Relaxed structures: R-3m B(01-12) on Fm-3m CaO(100)

1 cell of B(01-12) on 2 of CaO(100), with [01-1-1] along [001]; the film is strained by −2.1% and −4.9% in the plane and +1.3% along its normal. The learned potential PET-MAD placed the film on the substrate, for up to three pairs of terminations. DFT then relaxed up to 6 Å on each side of the interface, with the rest of the substrate held and the rest of the film rigid, and the same atoms of each slab alone.

The strained slab of R-3m B(01-12) alone (B60), relaxed in r2SCAN+rVV10:
60
Lattice="3.3892 3.3892 0 -3.3892 3.3892 0 0 0 30.24" pbc="T T F"
B 1.582 4.974 6.575
B 1.209 3.469 6.927
B 0.077 4.6 6.925
B 2.752 3.989 7.513
B 0.596 6.144 7.512
B -1.114 2.278 7.949
B -0.014 3.378 8.074
B 1.64 2.987 8.54
B -0.405 5.032 8.54
B 2.289 4.481 9.197
B 1.088 5.682 9.196
B 0.647 4.04 9.557
B 1.682 1.686 10.015
B 0.023 1.248 10.389
B -2.145 3.417 10.387
B 0.701 2.731 11.043
B -0.66 4.095 11.041
B 2.347 2.351 11.483
B 0.085 0.087 11.648
B -0.303 1.732 12.085
B -1.665 3.094 12.082
B 1.191 2.407 12.739
B -0.979 4.585 12.737
B -2.636 4.136 13.115
B -1.616 1.782 13.572
B 1.335 3.514 13.947
B 0.119 4.724 13.948
B -0.561 0.799 14.599
B -2.588 2.825 14.601
B -0.948 2.445 15.038
B 0.179 3.57 15.203
B 1.818 3.188 15.638
B -0.209 5.214 15.64
B -0.885 1.29 16.293
B -2.104 2.501 16.294
B 0.847 4.23 16.67
B 1.867 1.876 17.127
B 0.213 1.429 17.503
B -1.96 3.608 17.502
B 0.895 2.919 18.156
B -0.467 4.282 18.154
B 2.535 2.538 18.594
B 0.272 0.274 18.758
B -0.115 1.919 19.196
B -1.478 3.282 19.193
B 1.393 2.615 19.838
B -0.776 4.783 19.836
B 0.961 0.965 20.224
B -1.405 1.987 20.662
B 1.554 3.732 21.043
B 0.341 4.943 21.041
B -0.336 0.998 21.675
B -2.393 3.053 21.675
B -0.73 2.658 22.133
B 0.379 3.768 22.276
B 2.055 3.274 22.734
B -0.115 5.441 22.733
B -0.806 1.436 23.27
B -1.952 2.582 23.272
B 1.061 4.446 23.659
